Relaxed structures: Pm-3m NbO(110) on I4/mmm Bi2O2Se(103)

4 cells of NbO(110) on 3 of Bi2O2Se(103), with [1-1-2] along [3-3-1]; the film is strained by +0.3% and −2.1% in the plane and +1.1% along its normal. The learned potential PET-MAD placed the film on the substrate, for up to three pairs of terminations. DFT then relaxed up to 6 Å on each side of the interface, with the rest of the substrate held and the rest of the film rigid, and the same atoms of each slab alone.

The interface (48 Bi, 48 Nb, 96 O and 24 Se atoms), relaxed in r2SCAN+rVV10:
216
Lattice="-5.8267 -8.4443 0 5.8267 -8.4443 0 0 0 48" pbc="T T F"
O -1.971 -10.204 6.564
O 1.914 -10.204 6.564
O -0.029 -1.759 6.564
Bi -1.965 -12.443 7.093
Bi 1.919 -12.443 7.093
Bi -0.023 -3.998 7.093
Se -0.012 -14.897 7.358
Bi -3.964 -9.367 7.398
Bi -0.08 -9.367 7.398
Bi 3.804 -9.367 7.398
Se -1.955 -6.453 7.358
Se 1.93 -6.453 7.358
O -0.02 -11.511 7.903
O -1.963 -3.067 7.903
O 1.922 -3.067 7.903
O -1.952 -12.75 9.288
O 1.933 -12.75 9.288
O -0.009 -4.306 9.288
Bi -3.889 -6.596 9.692
Bi -0.004 -6.596 9.692
Bi 3.88 -6.596 9.692
Se -1.916 -9.255 9.922
Se 1.968 -9.255 9.922
Se 0.026 -0.81 9.922
Bi -0.011 -11.906 10.242
Bi -1.953 -3.462 10.242
Bi 1.931 -3.462 10.242
O -0.008 -14.091 10.71
O -1.95 -5.647 10.71
O 1.934 -5.647 10.71
O -3.885 -7.039 12.073
O 0 -7.039 12.073
O 3.885 -7.039 12.073
Bi -3.884 -9.292 12.609
Bi 0 -9.292 12.609
Bi 3.885 -9.292 12.609
Se -1.942 -11.931 12.776
Se 1.942 -11.931 12.776
Se 0 -3.487 12.776
Bi 0 -14.57 12.944
Bi -1.942 -6.126 12.944
Bi 1.942 -6.126 12.944
O 0 -16.823 13.479
O -1.942 -8.379 13.479
O 1.942 -8.379 13.479
O -3.884 -9.719 14.885
O 0 -9.719 14.885
O 3.885 -9.719 14.885
Bi 0 -11.972 15.421
Bi -1.942 -3.528 15.421
Bi 1.942 -3.528 15.421
Se -3.884 -6.167 15.588
Se 0 -6.167 15.588
Se 3.885 -6.167 15.588
Bi -1.942 -8.806 15.755
Bi 1.942 -8.806 15.755
Bi 0 -0.362 15.755
O -1.942 -11.059 16.291
O 1.942 -11.059 16.291
O 0 -2.615 16.291
O 0 -12.4 17.697
O -1.942 -3.955 17.697
O 1.942 -3.955 17.697
Bi 0 -14.653 18.232
Bi -1.942 -6.208 18.232
Bi 1.942 -6.208 18.232
Se -3.884 -8.848 18.399
Se 0 -8.848 18.399
Se 3.885 -8.848 18.399
Bi -1.942 -11.487 18.567
Bi 1.942 -11.487 18.567
Bi 0 -3.042 18.567
O -1.942 -13.74 19.102
O 1.942 -13.74 19.102
O 0 -5.295 19.102
O 0 -15.08 20.508
O -1.942 -6.636 20.508
O 1.942 -6.636 20.508
Bi -1.942 -8.889 21.044
Bi 1.942 -8.889 21.044
Bi 0 -0.444 21.044
Se 0 -11.528 21.211
Se -1.942 -3.084 21.211
Se 1.942 -3.084 21.211
Bi -3.885 -5.723 21.378
Bi 0 -5.723 21.378
Bi 3.885 -5.723 21.378
O -3.884 -7.976 21.914
O 0 -7.976 21.914
O 3.885 -7.976 21.914
O 1.949 -9.398 23.283
O -1.926 -9.266 23.35
O -0.029 -0.938 23.35
Bi 1.856 -11.594 23.744
Bi -1.964 -11.446 23.78
Bi 0.102 -3.13 23.853
Se -0.063 -14.375 24.01
Se -1.956 -5.988 23.988
Se 1.965 -5.924 24.001
Bi 3.854 -8.521 24.072
Bi -3.843 -8.149 24.167
Bi -0.045 -8.143 24.175
O 3.821 -10.852 24.653
O -3.841 -10.69 24.725
O 0.032 -10.71 24.785
O -1.984 -12.149 25.996
O 0.098 -3.505 26.062
O 1.801 -12.362 26.298
Bi 3.733 -5.855 26.364
Bi -1.943 -3.036 26.813
Bi 0.028 -11.011 26.919
Se -1.835 -8.69 26.911
Bi 1.959 -2.873 26.953
Se 2.075 -8.895 27.071
Bi 1.482 -14.235 27.495
O -1.712 -5.158 27.637
Bi 0.118 -6.619 27.846
O 2.314 -4.934 27.837
O -0.648 -13.538 27.95
Se 0.048 -0.787 29.049
O -2.013 -11.229 29.259
O 3.555 -7.007 29.332
O 3.47 -11.288 29.352
Nb -2.055 -13.365 29.472
Nb -2.297 -9.118 29.509
Nb 3.329 -9.073 29.452
Nb -2.347 -4.995 29.504
O -2.527 -7.074 29.553
Nb 4.937 -7.221 30.814
Nb -0.912 -7.067 30.774
O 2.164 -4.883 30.789
Nb -0.955 -2.694 30.815
O 2.106 -13.34 30.931
O -3.651 -9.238 30.945
O 2.02 -9.183 30.867
Nb -0.9 -11.216 30.965
O 0.684 -15.501 32.22
O 0.669 -7.028 32.203
Nb 0.715 -4.913 32.188
O 0.655 -2.811 32.227
Nb -2.233 -13.388 32.258
Nb 0.664 -13.389 32.286
O 0.694 -11.251 32.264
Nb -2.211 -9.117 32.339
Nb 3.585 -9.139 32.289
Nb -2.223 -4.931 32.346
O -2.253 -11.264 32.41
O 3.578 -11.256 32.368
Nb -5.116 -9.168 32.351
Nb 0.67 -9.123 32.362
O -2.216 -7.036 32.41
O 3.59 -7.033 32.353
O -0.823 -13.389 33.829
Nb -3.782 -11.278 33.827
Nb 2.069 -11.275 33.832
O 4.999 -9.171 33.83
Nb -3.772 -7.043 33.824
Nb 2.052 -7.034 33.812
O -0.776 -4.916 33.819
O -0.808 -9.174 33.865
O 0.622 -15.478 35.316
Nb -2.302 -13.369 35.301
Nb 0.632 -13.366 35.317
O -2.286 -11.256 35.318
O 0.622 -11.256 35.316
O 3.541 -11.256 35.318
Nb -5.195 -9.143 35.317
Nb -2.302 -9.147 35.301
Nb 0.632 -9.143 35.317
Nb 3.525 -9.147 35.301
O -2.286 -7.034 35.318
O 0.622 -7.034 35.316
O 3.541 -7.034 35.318
Nb -2.302 -4.925 35.301
Nb 0.632 -4.921 35.317
O 0.622 -2.811 35.316
Nb -0.861 -15.501 36.809
O 2.115 -13.374 36.832
Nb -0.861 -11.278 36.809
O -3.712 -9.152 36.832
O 2.115 -9.152 36.832
Nb -0.861 -7.056 36.809
O 2.115 -4.929 36.832
Nb -0.861 -2.834 36.809
O 0.707 -15.48 38.186
O 0.707 -11.258 38.186
O 0.707 -7.036 38.186
O 0.707 -2.814 38.186
Nb -2.217 -13.364 38.382
Nb 0.69 -13.368 38.359
Nb -5.137 -9.146 38.359
Nb -2.217 -9.142 38.382
Nb 0.69 -9.146 38.359
Nb 3.609 -9.142 38.382
Nb -2.217 -4.92 38.382
Nb 0.69 -4.924 38.359
O -2.132 -11.251 38.506
O 3.695 -11.251 38.506
O -2.132 -7.029 38.506
O 3.695 -7.029 38.506
Nb -3.829 -11.274 39.688
Nb 1.997 -11.274 39.688
Nb -3.829 -7.051 39.688
Nb 1.997 -7.051 39.688
O -0.803 -13.367 39.855
O -0.803 -9.145 39.855
O 5.024 -9.144 39.855
O -0.803 -4.922 39.855
Nb 0.753 -13.372 41.02
Nb -5.074 -9.15 41.02
Nb 0.753 -9.15 41.02
Nb 0.753 -4.927 41.02
O 0.989 -11.262 41.446
O -4.838 -7.04 41.446
O 0.989 -7.04 41.446
O 0.989 -2.818 41.446

The strained slab of Pm-3m NbO(110) alone (48 Nb and 48 O atoms), relaxed in r2SCAN+rVV10:
96
Lattice="-5.8267 -8.4443 0 5.8267 -8.4443 0 0 0 25.6" pbc="T T F"
O -1.972 -11.239 6.708
O 3.855 -11.238 6.708
O -1.972 -7.017 6.708
O 3.855 -7.017 6.708
Nb -2.16 -13.349 7.083
Nb -2.16 -9.127 7.084
Nb 3.667 -9.127 7.084
Nb -2.16 -4.905 7.083
O 2.11 -13.352 8.247
O -3.717 -9.13 8.247
O 2.11 -9.13 8.247
O 2.11 -4.907 8.247
Nb -0.899 -15.462 8.435
Nb -0.899 -11.242 8.435
Nb -0.899 -7.018 8.435
Nb -0.899 -2.797 8.435
O 0.714 -15.456 9.701
Nb 0.648 -13.346 9.708
O 0.715 -11.234 9.701
Nb -5.178 -9.124 9.708
Nb 0.648 -9.124 9.708
O 0.715 -7.012 9.701
Nb 0.648 -4.902 9.707
O 0.715 -2.79 9.701
Nb -2.252 -13.348 9.756
Nb -2.253 -9.126 9.757
Nb 3.574 -9.125 9.757
Nb -2.252 -4.903 9.756
O -2.284 -11.237 9.873
O 3.543 -11.237 9.873
O -2.284 -7.014 9.873
O 3.543 -7.014 9.873
O -0.841 -13.354 11.297
Nb -3.797 -11.245 11.334
Nb 2.03 -11.246 11.334
O -0.842 -9.132 11.297
O 4.985 -9.132 11.297
Nb -3.797 -7.025 11.334
Nb 2.03 -7.025 11.334
O -0.841 -4.91 11.297
O 0.589 -15.456 12.8
Nb -2.334 -13.347 12.785
Nb 0.599 -13.343 12.801
O -2.319 -11.234 12.802
O 0.589 -11.233 12.8
O 3.508 -11.234 12.802
Nb -5.228 -9.121 12.801
Nb -2.334 -9.125 12.785
Nb 0.599 -9.121 12.801
Nb 3.492 -9.125 12.785
O -2.319 -7.012 12.802
O 0.589 -7.011 12.8
O 3.508 -7.012 12.802
Nb -2.334 -4.903 12.785
Nb 0.599 -4.899 12.801
O 0.589 -2.789 12.8
Nb -0.894 -15.478 14.294
O 2.082 -13.352 14.316
Nb -0.894 -11.256 14.294
O -3.744 -9.13 14.316
O 2.082 -9.129 14.316
Nb -0.894 -7.034 14.294
O 2.082 -4.907 14.316
Nb -0.894 -2.812 14.294
O 0.675 -15.458 15.67
O 0.675 -11.236 15.67
O 0.675 -7.014 15.67
O 0.675 -2.792 15.67
Nb 0.657 -13.346 15.844
Nb -5.17 -9.124 15.844
Nb 0.657 -9.124 15.844
Nb 0.657 -4.902 15.844
Nb -2.25 -13.342 15.867
Nb -2.25 -9.12 15.867
Nb 3.577 -9.12 15.867
Nb -2.25 -4.898 15.867
O -2.165 -11.229 15.99
O 3.662 -11.229 15.99
O -2.165 -7.007 15.99
O 3.662 -7.007 15.99
Nb -3.862 -11.251 17.173
Nb 1.965 -11.251 17.173
Nb -3.862 -7.029 17.173
Nb 1.965 -7.029 17.173
O -0.836 -13.345 17.339
O -0.836 -9.122 17.339
O 4.991 -9.122 17.339
O -0.836 -4.9 17.339
Nb 0.72 -13.35 18.504
Nb -5.107 -9.127 18.504
Nb 0.72 -9.127 18.504
Nb 0.72 -4.905 18.504
O 0.956 -15.462 18.93
O 0.956 -11.24 18.93
O 0.956 -7.018 18.93
O 0.956 -2.796 18.93
